Relaxed point defects in LaLuSe3 (Pnma)

Each is one defect in a periodic cell, named by the atoms that it adds and removes. Nearby atoms may have rearranged, and its site needn't be the most stable one. Unless it was free, the lattice is the bulk crystal's, which may come from another functional.

Se in place of one La atom (La15Lu16Se49, charge -3), loosely relaxed in r2SCAN+rVV10:
80
Lattice="0 10.102 -6.8587 0 10.102 6.8587 15.3878 0 0" pbc="T T T"
Se 11.089 10.772 -6.279
Lu 1.868 10.131 -6.195
Se 7.196 10.716 -5.262
Se 9.269 7.591 -5.088
Se 14.794 10.612 -5.125
La 12.715 12.671 -4.203
Lu 9.616 10.068 -4.047
Se 3.4 10.759 -4.002
La 14.348 7.579 -3.895
Se 5.611 7.563 -3.747
Se 9.85 12.624 -3.168
Se 12.05 5.756 -2.897
Se 12.101 9.446 -2.885
Lu 5.806 10.173 -2.899
Lu 5.799 15.08 -2.897
Se 12.093 15.745 -2.894
Lu 5.849 4.995 -2.828
La 2.897 7.532 -2.55
Se 14.845 12.861 -2.134
Se 0.594 5.592 -1.863
Se 0.597 9.303 -1.8
Se 6.151 12.625 -1.754
Se 0.639 16.049 -1.78
Se 8.262 9.503 -1.652
Se 8.269 15.742 -1.661
Se 8.278 5.657 -1.599
Se 12.751 12.499 -1.071
La 10.561 7.611 -0.938
La 10.582 17.603 -0.906
Lu 13.546 4.98 -0.662
Lu 13.677 15.034 -0.731
Se 4.394 5.707 -0.586
Se 4.399 9.434 -0.6
Lu 13.658 10.031 -0.641
Se 4.403 15.824 -0.6
Se 2.246 2.531 -0.43
La 8.853 2.509 -0.356
La 8.804 12.636 -0.382
Se 2.217 12.628 -0.189
Se 13.253 17.628 0.221
La 6.61 7.58 0.347
Se 13.172 7.557 0.324
La 6.614 17.678 0.345
Lu 1.93 10.057 0.52
Lu 1.927 15.209 0.512
Se 11.081 4.366 0.558
Lu 1.876 5.037 0.649
Se 10.955 10.641 0.6
Se 10.974 14.637 0.589
La 4.834 2.513 0.945
La 4.851 12.621 0.934
Se 7.184 4.431 1.588
Se 1.638 7.577 1.624
Se 7.174 10.708 1.619
Se 7.162 14.548 1.618
Se 1.643 17.686 1.628
Se 14.814 4.547 1.697
Se 14.856 14.574 1.743
Se 9.273 7.562 1.757
Se 14.853 10.653 1.764
La 12.555 12.638 2.316
Se 3.406 4.391 2.839
Lu 9.599 5.078 2.795
Lu 9.571 10.028 2.884
Se 3.4 10.702 2.86
Se 3.395 14.552 2.851
Lu 9.566 15.216 2.861
La 14.368 7.555 3.029
Se 5.62 7.589 3.116
La 1.13 12.628 3.694
Se 9.94 12.624 3.73
Se 12.044 9.363 3.976
Lu 5.869 10.158 4.03
La 2.908 7.646 4.307
Se 0.61 9.61 5.003
Se 13.8 12.621 5.039
Se 6.19 12.627 5.093
Se 8.286 9.48 5.271
Lu 13.541 10.155 6.219
Se 4.403 9.455 6.276

Se in place of one La atom (La15Lu16Se49, charge -2, atomic moments summing to 0.7 μB), relaxed in r2SCAN+rVV10:
80
Lattice="0 10.102 -6.8587 0 10.102 6.8587 15.3878 0 0" pbc="T T T"
Se 11.096 10.774 -6.281
Lu 1.863 10.103 -6.212
Se 7.181 10.712 -5.265
Se 9.271 7.584 -5.093
Se 14.793 10.616 -5.126
La 12.727 12.662 -4.236
Lu 9.609 10.067 -4.051
Se 3.393 10.736 -4.013
La 14.346 7.582 -3.857
Se 5.593 7.561 -3.743
Se 9.877 12.626 -3.165
Se 12.051 5.741 -2.912
Se 12.101 9.452 -2.872
Lu 5.816 10.168 -2.891
Lu 5.824 15.096 -2.877
Se 12.098 15.754 -2.887
Lu 5.853 4.99 -2.827
La 2.891 7.557 -2.548
Se 14.959 12.901 -2.17
Se 0.593 5.624 -1.866
Se 0.569 9.374 -1.808
Se 6.157 12.629 -1.77
Se 0.569 15.978 -1.773
Se 8.281 5.643 -1.608
Se 8.27 9.511 -1.647
Se 8.28 15.744 -1.643
Se 12.877 12.536 -1.134
La 10.542 7.597 -0.964
La 10.568 17.627 -0.919
Lu 13.542 4.963 -0.681
Se 4.381 5.711 -0.584
Se 4.398 9.442 -0.592
Lu 13.635 9.996 -0.592
Lu 13.622 15.114 -0.649
Se 4.396 15.822 -0.591
Se 2.237 2.518 -0.417
La 8.836 2.51 -0.359
La 8.797 12.632 -0.391
Se 2.252 12.638 -0.234
Se 13.154 7.525 0.315
La 6.615 7.581 0.34
La 6.609 17.683 0.35
Se 13.213 17.65 0.286
Lu 1.933 10.078 0.525
Se 11.09 4.357 0.566
Lu 1.862 5.047 0.631
Se 10.998 10.678 0.567
Se 10.986 14.596 0.573
Lu 1.956 15.184 0.563
La 4.871 12.613 0.923
La 4.828 2.526 0.966
Se 7.169 4.445 1.593
Se 1.614 7.588 1.602
Se 7.174 10.699 1.617
Se 7.159 14.554 1.607
Se 1.624 17.67 1.626
Se 14.799 4.566 1.691
Se 9.288 7.568 1.741
Se 14.861 10.66 1.782
Se 14.869 14.561 1.757
La 12.559 12.633 2.362
Lu 9.595 5.083 2.797
Lu 9.564 15.205 2.844
Se 3.385 4.446 2.861
Lu 9.575 10.035 2.858
Se 3.386 10.701 2.86
Se 3.396 14.532 2.863
La 14.334 7.565 2.995
Se 5.633 7.598 3.115
La 1.143 12.629 3.706
Se 9.932 12.621 3.732
Se 12.046 9.382 3.967
Lu 5.861 10.169 4.038
La 2.932 7.607 4.263
Se 0.59 9.472 5.019
Se 6.162 12.629 5.114
Se 13.834 12.599 5.059
Se 8.288 9.493 5.255
Lu 13.538 10.141 6.223
Se 4.38 9.437 6.269

Se in place of one Lu atom (La16Lu15Se49, charge +1), relaxed in r2SCAN+rVV10:
80
Lattice="0 10.102 -6.8587 0 10.102 6.8587 15.3878 0 0" pbc="T T T"
Lu 1.877 10.033 -6.259
Se 11.04 10.75 -6.294
Se 7.128 10.703 -5.254
Se 9.253 7.576 -5.115
Se 14.846 10.672 -4.987
La 12.531 12.636 -4.351
Lu 9.55 10.045 -4.03
Se 3.357 10.778 -4.02
La 14.255 7.516 -3.82
Se 5.509 7.579 -3.734
La 1.109 12.65 -3.095
Se 9.865 12.622 -3.129
Se 12.038 5.668 -2.866
Se 12.042 9.427 -2.868
Lu 5.818 10.167 -2.851
Se 12.041 15.799 -2.862
Lu 5.827 4.993 -2.844
Lu 5.83 15.089 -2.837
La 2.864 7.584 -2.47
Se 0.545 5.674 -1.825
Se 0.629 9.627 -1.771
Se 6.132 12.623 -1.764
Se 0.575 15.729 -1.8
Se 13.826 2.517 -1.662
Se 13.826 12.628 -1.671
Se 8.248 5.641 -1.623
Se 8.242 9.494 -1.622
Se 8.254 15.754 -1.622
La 10.539 7.559 -0.924
La 10.545 17.684 -0.935
Lu 13.516 4.991 -0.594
Se 4.358 5.683 -0.572
Lu 13.502 10.153 -0.626
Lu 13.521 15.092 -0.602
Se 4.33 15.762 -0.569
Se 4.319 9.478 -0.535
La 8.793 2.522 -0.376
La 8.805 12.632 -0.378
Se 2.131 2.53 -0.271
Se 2.148 12.55 -0.299
Se 13.234 7.578 0.279
Se 13.216 17.668 0.299
La 6.589 7.576 0.369
La 6.582 17.666 0.366
Se 11.035 4.405 0.562
Lu 1.866 5.135 0.563
Se 1.822 10.1 0.593
Se 11.061 10.771 0.573
Se 11.038 14.513 0.563
Lu 1.867 15.206 0.627
La 4.839 2.546 0.894
La 4.849 12.594 0.914
Se 7.132 4.45 1.609
Se 1.585 7.666 1.601
Se 7.157 10.694 1.61
Se 7.124 14.551 1.607
Se 1.568 17.668 1.706
Se 14.846 4.479 1.809
Se 9.267 7.576 1.759
Se 14.931 10.593 1.798
Se 14.834 14.519 1.809
La 12.516 12.668 2.52
Se 3.332 4.454 2.84
Lu 9.554 5.1 2.829
Lu 9.588 10.043 2.829
Se 3.27 10.7 2.821
Lu 9.546 15.207 2.823
Se 3.346 14.468 2.864
La 14.292 7.541 3.046
Se 5.532 7.562 3.121
Se 9.857 12.626 3.728
La 1.111 12.627 3.832
Se 12.108 9.477 3.966
Lu 5.859 10.124 4.001
La 2.853 7.566 4.331
Se 0.553 9.48 5.068
Se 6.109 12.608 5.062
Se 8.257 9.503 5.231
Se 4.337 9.449 6.244
Lu 13.528 10.151 6.283

Se in place of one Lu atom (La16Lu15Se49, charge -1), relaxed in r2SCAN+rVV10:
80
Lattice="0 10.102 -6.8587 0 10.102 6.8587 15.3878 0 0" pbc="T T T"
Lu 1.863 10.094 -6.226
Se 11.055 10.805 -6.243
Se 7.192 10.745 -5.234
Se 9.265 7.6 -5.072
Se 14.844 10.724 -4.979
La 12.551 12.678 -4.304
Lu 9.605 10.071 -3.988
Se 3.344 10.777 -3.961
La 14.272 7.523 -3.834
Se 5.562 7.592 -3.757
Se 9.878 12.648 -3.077
Lu 5.806 5.005 -2.858
Lu 5.871 10.178 -2.876
La 1.145 12.746 -2.947
Se 12.039 15.817 -2.856
Se 12.03 5.694 -2.839
Se 12.066 9.454 -2.829
Lu 5.792 15.112 -2.832
La 2.865 7.59 -2.599
Se 0.467 9.597 -2.008
Se 0.532 5.74 -1.822
Se 6.115 12.642 -1.756
Se 0.551 15.81 -1.835
Se 13.894 2.547 -1.667
Se 8.251 5.668 -1.619
Se 8.26 9.505 -1.611
Se 13.808 12.652 -1.629
Se 8.24 15.753 -1.618
La 10.562 7.586 -0.917
La 10.532 17.661 -0.897
Lu 13.535 5.003 -0.586
Se 4.345 5.766 -0.591
Lu 13.529 15.123 -0.583
Se 4.34 15.858 -0.592
Se 4.538 9.577 -0.526
Lu 13.514 10.19 -0.499
Se 2.21 2.519 -0.41
La 8.815 2.559 -0.354
La 8.762 12.649 -0.338
Se 2.067 12.586 -0.21
Se 2.005 9.021 -0.087
Se 13.23 7.59 0.323
Se 13.223 17.711 0.277
La 6.632 7.571 0.389
La 6.599 17.676 0.355
Lu 1.866 5.071 0.502
Se 11.047 4.424 0.583
Se 11.006 10.773 0.585
Se 11.026 14.532 0.57
Lu 1.877 15.166 0.552
La 4.841 2.512 0.905
La 4.723 12.482 0.921
Se 7.136 4.464 1.624
Se 7.16 10.705 1.642
Se 7.11 14.537 1.617
Se 1.548 17.681 1.599
Se 14.85 4.43 1.797
Se 1.471 7.483 1.776
Se 9.297 7.585 1.783
Se 14.822 14.581 1.812
Se 14.713 10.681 1.873
La 12.544 12.641 2.538
Se 3.353 4.422 2.796
Lu 9.554 5.106 2.846
Se 3.338 14.483 2.847
Lu 9.541 15.213 2.829
Lu 9.551 10.064 2.861
Se 3.408 10.625 2.919
Se 5.55 7.588 3.139
La 14.199 7.688 3.118
La 1.146 12.423 3.615
Se 9.849 12.645 3.75
Se 11.988 9.492 4.091
Lu 5.831 10.185 4.055
La 2.883 7.707 4.397
Se 0.541 9.527 5.089
Se 6.161 12.66 5.114
Se 8.267 9.498 5.273
Lu 13.513 10.216 6.313
Se 4.388 9.497 6.376

Se in place of one Lu atom (La16Lu15Se49, charge -3), relaxed in r2SCAN+rVV10:
80
Lattice="0 10.102 -6.8587 0 10.102 6.8587 15.3878 0 0" pbc="T T T"
Lu 1.882 10.103 -6.214
Se 11.063 10.783 -6.248
Se 7.212 10.735 -5.224
Se 14.817 10.855 -5.174
Se 9.275 7.586 -5.062
La 12.557 12.669 -4.293
Lu 9.633 10.059 -3.986
Se 3.383 10.834 -3.963
La 14.268 7.507 -3.898
Se 5.455 7.599 -3.788
Se 9.878 12.638 -3.076
La 1.138 12.8 -2.999
Lu 5.755 5.031 -2.881
Se 12.05 15.775 -2.852
Se 12.017 5.714 -2.836
Se 12.099 9.459 -2.816
Lu 5.887 10.152 -2.824
Lu 5.831 15.108 -2.819
Se 0.387 9.777 -2.502
La 2.766 7.842 -2.406
Se 0.534 5.695 -1.841
Se 6.166 12.64 -1.759
Se 0.57 15.781 -1.781
Se 6.174 2.581 -1.733
Se 13.856 2.567 -1.688
Se 8.226 5.697 -1.619
Se 8.298 9.51 -1.614
Se 13.806 12.602 -1.595
Se 8.271 15.742 -1.603
La 10.567 7.63 -0.916
La 10.539 17.641 -0.899
Lu 13.54 5.023 -0.597
Se 4.327 5.782 -0.604
Se 4.548 9.513 -0.568
Lu 13.543 15.08 -0.585
Se 4.387 15.834 -0.567
Lu 13.838 10.048 -0.481
La 8.812 2.531 -0.34
Se 2.192 2.579 -0.334
Se 1.071 9.014 -0.277
Se 2.061 12.571 -0.278
La 8.799 12.616 -0.316
Se 13.248 17.699 0.224
Se 13.141 7.549 0.416
La 6.589 7.633 0.387
La 6.609 17.691 0.379
Se 11.038 4.396 0.584
Lu 1.865 5.203 0.574
Se 11.064 10.746 0.576
Se 11.02 14.55 0.58
Lu 1.916 15.134 0.586
La 4.846 2.531 0.916
La 4.692 12.337 0.867
Se 7.147 4.455 1.625
Se 7.113 14.515 1.625
Se 1.615 17.675 1.632
Se 7.2 10.71 1.674
Se 14.836 4.482 1.813
Se 9.283 7.57 1.777
Se 14.837 14.574 1.811
Se 1.596 7.559 1.906
Se 14.662 10.713 2.033
La 12.539 12.648 2.494
Se 3.398 4.45 2.818
Lu 9.561 5.098 2.841
Lu 9.606 10.042 2.841
Se 3.364 14.361 2.816
Lu 9.508 15.196 2.861
Se 3.42 10.601 2.953
La 14.325 7.595 3.129
Se 5.618 7.592 3.198
La 1.157 12.415 3.682
Se 9.87 12.628 3.769
Se 11.999 9.4 4.059
Lu 5.84 10.202 4.076
La 2.922 7.68 4.436
Se 0.573 9.52 5.116
Se 8.289 9.503 5.274
Lu 13.498 10.217 6.232
Se 4.418 9.521 6.404

Se in place of one Lu atom (La16Lu15Se49, charge -2, atomic moments summing to 0.6 μB), relaxed in r2SCAN+rVV10:
80
Lattice="0 10.102 -6.8587 0 10.102 6.8587 15.3878 0 0" pbc="T T T"
Lu 1.904 10.069 -6.214
Se 11.072 10.792 -6.246
Se 7.205 10.731 -5.235
Se 9.27 7.588 -5.068
Se 14.852 10.79 -5.077
La 12.554 12.669 -4.298
Lu 9.63 10.056 -3.989
La 14.246 7.447 -3.898
Se 3.36 10.817 -3.945
Se 5.466 7.597 -3.79
Se 9.879 12.639 -3.086
La 1.143 12.798 -3
Lu 5.756 5.025 -2.881
Se 12.043 15.775 -2.852
Se 12.01 5.686 -2.826
Se 12.09 9.453 -2.813
Lu 5.899 10.153 -2.831
Lu 5.829 15.112 -2.823
La 2.813 7.839 -2.416
Se 0.326 9.671 -2.402
Se 0.535 5.798 -1.802
Se 6.159 12.641 -1.773
Se 0.571 15.785 -1.804
Se 6.157 2.575 -1.732
Se 13.904 2.574 -1.646
Se 8.227 5.694 -1.623
Se 8.304 9.511 -1.614
Se 13.821 12.621 -1.614
Se 8.267 15.744 -1.608
La 10.575 7.625 -0.911
La 10.537 17.643 -0.896
Lu 13.54 5.032 -0.578
Se 4.324 5.784 -0.61
Se 4.578 9.517 -0.57
Lu 13.537 15.087 -0.581
Se 4.359 15.848 -0.595
Lu 13.746 10.128 -0.455
Se 2.203 2.535 -0.362
La 8.808 2.539 -0.344
Se 2.058 12.561 -0.27
La 8.798 12.627 -0.328
Se 1.255 9.216 -0.17
Se 13.26 17.701 0.213
La 6.609 7.621 0.377
Se 13.201 7.585 0.389
La 6.602 17.679 0.369
Lu 1.872 5.121 0.524
Se 11.047 4.408 0.583
Se 11.069 10.769 0.588
Se 11.026 14.549 0.585
Lu 1.913 15.145 0.579
La 4.851 2.515 0.923
La 4.716 12.352 0.864
Se 7.141 4.456 1.62
Se 7.101 14.519 1.615
Se 7.201 10.708 1.665
Se 1.609 17.663 1.659
Se 14.84 4.46 1.809
Se 1.515 7.533 1.782
Se 9.297 7.575 1.778
Se 14.839 14.564 1.812
Se 14.627 10.719 2.054
La 12.524 12.675 2.558
Se 3.379 4.466 2.801
Lu 9.556 5.1 2.838
Lu 9.599 10.046 2.847
Se 3.357 14.352 2.81
Lu 9.497 15.201 2.85
Se 3.413 10.57 2.915
Se 5.619 7.59 3.175
La 14.264 7.611 3.155
La 1.167 12.379 3.657
Se 9.84 12.633 3.764
Se 11.996 9.434 4.089
Lu 5.843 10.197 4.067
La 2.914 7.685 4.358
Se 0.576 9.506 5.113
Se 8.283 9.499 5.273
Lu 13.515 10.222 6.265
Se 4.407 9.498 6.378

La in place of one Se atom (La17Lu16Se47, charge +1), relaxed in r2SCAN+rVV10:
80
Lattice="0 10.102 -6.8587 0 10.102 6.8587 15.3878 0 0" pbc="T T T"
Lu 1.844 9.988 -6.327
Se 11.003 10.711 -6.339
Se 7.143 10.733 -5.255
Se 9.248 7.586 -5.079
Se 14.735 10.526 -5.135
La 12.499 12.626 -4.504
Se 3.339 10.763 -4.053
Lu 9.589 10.064 -4.025
La 14.249 7.572 -3.85
Se 5.477 7.616 -3.709
La 0.729 12.623 -3.605
Se 9.904 12.627 -3.104
Se 12.021 5.731 -2.888
Se 12.052 9.448 -2.861
Lu 5.895 10.166 -2.899
Lu 5.898 15.089 -2.896
Se 12.05 15.804 -2.863
Lu 5.835 5.066 -2.747
La 2.819 7.697 -2.439
Se 0.522 5.786 -1.813
Se 13.716 12.625 -1.804
Se 0.711 9.862 -1.712
Se 6.173 12.627 -1.667
Se 0.708 15.39 -1.708
Se 13.826 2.531 -1.599
Se 8.244 5.719 -1.569
Se 8.25 9.546 -1.609
La 3.247 12.628 -1.634
Se 8.255 15.707 -1.606
La 10.543 7.618 -0.897
La 10.552 17.639 -0.897
Lu 13.481 5.056 -0.662
Se 4.285 9.745 -0.553
Lu 13.529 10.23 -0.592
Lu 13.526 15.017 -0.592
Se 4.346 5.829 -0.497
Se 4.285 15.506 -0.549
Se 4.344 19.412 -0.499
La 8.779 2.526 -0.371
La 8.82 12.627 -0.324
Se 2.074 2.527 -0.212
Se 13.269 17.613 0.235
Se 13.248 7.644 0.26
La 6.6 7.687 0.405
La 6.601 17.565 0.407
Se 11.001 4.443 0.52
Lu 1.838 5.167 0.537
Se 11.036 10.754 0.599
Se 11.033 14.509 0.601
Lu 1.852 10.126 0.827
Lu 1.852 15.139 0.83
La 4.838 2.533 0.858
La 4.9 12.626 1.263
Se 7.142 4.428 1.603
Se 14.742 4.621 1.725
Se 1.585 7.598 1.707
Se 7.142 10.635 1.689
Se 7.139 14.619 1.687
Se 1.584 17.663 1.713
Se 9.246 7.569 1.781
Se 14.785 10.748 1.864
Se 14.786 14.512 1.864
La 12.493 12.63 2.588
Se 3.335 4.394 2.813
Lu 9.592 5.09 2.833
Lu 9.546 10.029 2.875
Lu 9.547 15.227 2.874
La 14.254 7.574 3.023
Se 5.476 7.536 3.148
Se 3.339 10.708 3.068
Se 3.337 14.549 3.069
Se 9.804 12.628 3.742
La 1.09 12.628 3.796
Se 12.024 9.425 3.963
Lu 5.833 10.084 4.111
La 2.819 7.447 4.411
Se 0.531 9.379 5.038
Se 6.114 12.625 5.06
Se 8.243 9.429 5.287
Lu 13.481 10.108 6.187

La in place of one Se atom (La17Lu16Se47, charge +3, atomic moments summing to 0.8 μB), relaxed in r2SCAN+rVV10:
80
Lattice="0 10.102 -6.8587 0 10.102 6.8587 15.3878 0 0" pbc="T T T"
Se 11.006 10.614 -6.442
Lu 1.909 10.013 -6.278
Se 7.124 10.639 -5.282
Se 14.848 10.666 -5.077
La 12.585 12.631 -5.005
Lu 9.555 9.966 -4.121
Se 3.334 10.735 -3.986
Se 5.542 7.567 -3.737
La 14.344 7.714 -3.742
Se 9.648 12.625 -3.556
La 1.13 12.627 -3.127
Se 12.071 5.827 -2.903
Lu 5.842 10.139 -2.857
Lu 5.843 15.115 -2.852
Lu 5.824 4.99 -2.815
Se 12.124 9.769 -2.744
Se 12.125 15.485 -2.744
La 2.888 7.625 -2.515
Se 0.586 5.741 -1.81
Se 0.547 9.62 -1.79
Se 6.051 12.626 -1.809
Se 0.539 15.639 -1.783
Se 8.247 5.688 -1.621
Se 8.288 9.571 -1.638
La 11.706 12.629 -1.647
Se 8.294 15.675 -1.632
Se 13.811 2.529 -1.495
La 10.514 7.621 -0.955
La 10.516 17.642 -0.958
Lu 13.575 5.101 -0.683
Se 4.357 5.725 -0.574
Se 4.37 9.483 -0.559
Se 4.372 15.766 -0.557
La 8.768 2.525 -0.327
Lu 13.671 10 -0.336
Se 2.134 12.627 -0.343
La 8.543 12.62 -0.283
Lu 13.665 15.267 -0.328
Se 2.151 2.525 -0.233
Se 11.001 4.543 0.421
La 6.584 7.592 0.37
Se 13.125 7.551 0.431
La 6.586 17.663 0.367
Se 13.121 17.713 0.437
Lu 1.911 5.139 0.581
Lu 1.929 10.065 0.635
Se 11.081 10.79 0.617
Se 11.087 14.458 0.623
Lu 1.929 15.187 0.638
La 4.846 2.524 0.943
La 4.801 12.628 0.918
Se 7.118 4.514 1.577
Se 7.134 10.706 1.637
Se 7.134 14.545 1.634
Se 1.558 7.585 1.678
Se 9.298 7.648 1.743
Se 9.296 17.605 1.737
Se 1.558 17.667 1.677
Se 14.85 4.489 1.781
Se 14.901 10.722 1.932
Se 14.9 14.527 1.931
La 12.605 12.62 2.624
Lu 9.549 5.183 2.742
Se 3.336 4.414 2.877
Lu 9.547 10.089 2.896
Se 3.348 10.768 2.889
Se 3.351 14.484 2.894
Lu 9.547 15.165 2.898
La 14.341 7.436 3.109
Se 5.543 7.584 3.125
Se 9.929 12.626 3.817
La 1.15 12.626 3.885
Se 12.077 9.334 3.956
Lu 5.816 10.162 4.045
La 2.886 7.52 4.345
Se 0.592 9.417 5.043
Se 6.134 12.626 5.125
Se 8.242 9.462 5.233
Lu 13.583 10.058 6.174
Se 4.353 9.421 6.285

La in place of one Se atom (La17Lu16Se47, charge +5), loosely relaxed in r2SCAN+rVV10:
80
Lattice="0 10.102 -6.8587 0 10.102 6.8587 15.3878 0 0" pbc="T T T"
Lu 1.616 10.047 -6.492
Se 10.988 10.805 -6.347
Se 7.108 10.701 -5.224
Se 9.181 7.594 -5.142
Se 1.673 7.73 -5.098
Se 14.81 10.804 -5.049
La 12.389 12.649 -4.383
Lu 9.69 10.008 -4.084
Se 3.328 13.912 -4.026
Se 5.303 7.644 -3.872
La 14.284 7.602 -3.799
Se 9.777 12.584 -3.112
La 0.528 13.081 -2.972
Lu 5.892 5.106 -2.868
Se 12.06 5.702 -2.921
Se 12.102 9.467 -2.886
Lu 5.8 14.966 -2.861
Se 12.031 15.798 -2.867
Lu 6.375 9.833 -2.793
La 2.808 7.254 -2.38
La 3.388 11.364 -2.436
Se 0.815 9.711 -1.93
Se 0.539 5.532 -1.786
Se 0.512 15.848 -1.767
Se 6.025 12.415 -1.721
Se 8.268 5.694 -1.625
Se 13.521 12.713 -1.557
Se 8.175 15.648 -1.629
Se 8.535 9.45 -1.504
La 10.491 17.636 -0.963
La 10.685 7.507 -0.835
Lu 13.455 4.931 -0.686
Se 4.407 9.317 -0.69
Lu 13.528 10.188 -0.626
Se 4.301 15.756 -0.639
La 8.839 2.578 -0.485
Se 4.406 5.532 -0.485
Lu 13.461 15.225 -0.515
Se 2.158 2.466 -0.345
La 8.847 12.619 -0.309
Se 2.171 12.647 -0.235
Se 13.484 7.584 0.083
La 6.562 17.663 0.279
Se 13.132 17.749 0.387
La 4.962 2.509 0.478
Se 11.015 4.452 0.538
La 6.689 7.434 0.494
Se 10.996 14.556 0.548
Lu 1.842 4.986 0.592
Se 11.084 10.706 0.576
Lu 1.842 9.941 0.728
Lu 1.886 15.345 0.665
La 4.926 12.684 1.191
Se 7.134 4.388 1.598
Se 7.117 10.599 1.573
Se 7.133 14.632 1.582
Se 1.662 7.451 1.692
Se 14.728 4.528 1.769
Se 9.314 7.544 1.818
Se 14.846 10.697 1.773
Se 14.871 14.598 1.803
La 12.522 12.663 2.448
Lu 9.573 10.037 2.838
Lu 9.58 15.262 2.821
Lu 9.543 5.065 2.861
Se 3.337 10.717 2.876
Se 3.326 14.552 2.909
La 14.209 7.56 2.952
Se 5.456 7.456 3.162
Se 9.83 12.646 3.621
La 1.061 12.644 3.765
Se 12.029 9.425 3.983
Lu 5.853 10.061 3.981
La 2.834 7.663 4.419
Se 6.217 12.635 4.748
Se 0.443 9.487 4.941
Se 13.796 12.599 5.126
Se 8.223 9.481 5.232
Lu 13.409 10.173 6.239
Se 4.299 9.572 6.376

La in place of one Se atom (La17Lu16Se47, charge +2, atomic moments summing to 0.6 μB), loosely relaxed in r2SCAN+rVV10:
80
Lattice="0 10.102 -6.8587 0 10.102 6.8587 15.3878 0 0" pbc="T T T"
Lu 1.845 9.983 -6.334
Se 11.005 10.708 -6.336
Se 7.138 10.717 -5.269
Se 1.569 7.572 -5.137
Se 9.246 7.578 -5.083
Se 14.725 10.538 -5.116
La 12.435 12.627 -4.48
Lu 9.576 10.047 -4.026
Se 3.349 10.775 -4.036
La 14.23 7.586 -3.842
Se 5.46 7.607 -3.721
La 0.762 12.627 -3.648
Se 9.856 12.626 -3.12
Se 12.022 5.731 -2.89
Se 12.043 9.465 -2.853
Lu 5.913 10.145 -2.901
Lu 5.918 15.109 -2.899
Se 12.042 15.79 -2.855
Lu 5.835 5.063 -2.757
La 2.82 7.703 -2.437
Se 0.529 5.771 -1.817
Se 13.763 12.624 -1.836
Se 0.72 9.871 -1.722
Se 6.181 12.626 -1.709
Se 0.719 15.378 -1.72
Se 13.828 2.53 -1.587
Se 8.243 5.713 -1.57
Se 8.255 9.539 -1.6
La 3.28 12.628 -1.617
Se 8.261 15.714 -1.596
La 10.545 7.618 -0.893
La 10.552 17.641 -0.891
Lu 13.474 5.055 -0.666
Se 4.29 9.753 -0.555
Lu 13.536 10.238 -0.59
Lu 13.534 15.01 -0.593
Se 4.292 15.492 -0.55
Se 4.339 5.824 -0.5
Se 4.335 19.42 -0.498
La 8.777 2.525 -0.375
La 8.833 12.627 -0.313
Se 2.047 2.529 -0.156
Se 13.283 17.611 0.232
Se 13.262 7.644 0.253
La 6.601 7.678 0.404
La 6.602 17.574 0.402
Se 11 4.446 0.524
Lu 1.845 5.177 0.528
Se 11.045 10.758 0.602
Se 11.043 14.505 0.603
Lu 1.848 10.095 0.828
Lu 1.847 15.167 0.832
La 4.852 2.531 0.863
La 4.917 12.625 1.255
Se 7.135 4.441 1.588
Se 14.731 4.614 1.739
Se 1.57 7.586 1.724
Se 7.139 10.642 1.682
Se 7.137 14.609 1.679
Se 9.245 7.575 1.776
Se 14.799 10.755 1.866
Se 14.799 14.501 1.866
La 12.495 12.632 2.601
Se 3.35 4.387 2.827
Lu 9.576 5.106 2.834
Lu 9.545 10.028 2.875
Lu 9.543 15.225 2.874
La 14.234 7.563 3.026
Se 5.463 7.546 3.144
Se 3.334 10.718 3.051
Se 3.331 14.537 3.053
Se 9.797 12.626 3.74
La 1.093 12.625 3.829
Se 12.026 9.426 3.966
Lu 5.832 10.089 4.105
La 2.819 7.44 4.42
Se 0.539 9.396 5.034
Se 6.099 12.627 5.056
Se 8.242 9.436 5.285
Lu 13.478 10.107 6.186

La in place of one Se atom (La17Lu16Se47, charge +4, atomic moments summing to 0.6 μB), loosely relaxed in r2SCAN+rVV10:
80
Lattice="0 10.102 -6.8587 0 10.102 6.8587 15.3878 0 0" pbc="T T T"
Lu 1.609 10.032 -6.498
Se 10.994 10.806 -6.326
Se 7.091 10.708 -5.216
Se 9.189 7.599 -5.134
Se 1.678 7.715 -5.101
Se 14.816 10.792 -5.049
La 12.415 12.658 -4.354
Lu 9.668 10.021 -4.066
Se 3.347 13.989 -4.045
Se 5.305 7.645 -3.862
La 14.29 7.599 -3.794
Se 9.783 12.594 -3.11
Lu 5.885 5.102 -2.879
Se 12.061 5.699 -2.91
Se 12.091 9.462 -2.881
La 0.604 13.029 -2.89
Lu 5.798 14.971 -2.856
Se 12.028 15.795 -2.87
Lu 6.31 9.874 -2.762
La 3.404 11.301 -2.668
La 2.806 7.259 -2.366
Se 0.773 9.657 -1.917
Se 0.538 5.523 -1.785
Se 0.513 15.859 -1.761
Se 6.028 12.455 -1.709
Se 8.262 5.693 -1.624
Se 8.181 15.665 -1.627
Se 8.512 9.455 -1.499
Se 13.506 12.702 -1.532
La 10.488 17.633 -0.96
La 10.669 7.512 -0.841
Lu 13.469 4.922 -0.667
Se 4.375 9.313 -0.658
Lu 13.54 10.176 -0.622
Se 4.308 15.783 -0.637
La 8.847 2.574 -0.47
Se 4.407 5.533 -0.493
Lu 13.464 15.22 -0.524
Se 2.152 2.459 -0.34
Se 2.231 12.635 -0.288
La 8.831 12.616 -0.318
Se 13.456 7.571 0.104
La 6.563 17.677 0.295
Se 13.126 17.743 0.39
La 4.954 2.53 0.483
Se 11.018 4.449 0.549
La 6.67 7.459 0.482
Se 10.992 14.56 0.549
Lu 1.834 4.981 0.621
Se 11.081 10.705 0.584
Lu 1.895 15.313 0.646
Lu 1.87 9.967 0.683
La 4.904 12.676 1.135
Se 7.136 4.395 1.595
Se 7.118 10.61 1.581
Se 7.133 14.628 1.582
Se 1.654 7.468 1.678
Se 14.744 4.506 1.783
Se 9.303 7.548 1.814
Se 14.854 10.693 1.771
Se 14.873 14.597 1.8
La 12.53 12.659 2.43
Lu 9.576 10.036 2.84
Lu 9.578 15.259 2.824
Lu 9.534 5.071 2.859
Se 3.339 10.717 2.876
Se 3.327 14.544 2.907
La 14.22 7.55 2.953
Se 5.467 7.471 3.168
Se 9.845 12.643 3.632
La 1.066 12.635 3.759
Se 12.03 9.416 3.989
Lu 5.847 10.075 3.985
La 2.833 7.661 4.401
Se 6.232 12.641 4.769
Se 0.44 9.485 4.933
Se 13.794 12.592 5.116
Se 8.226 9.49 5.239
Lu 13.408 10.171 6.247
Se 4.296 9.575 6.378
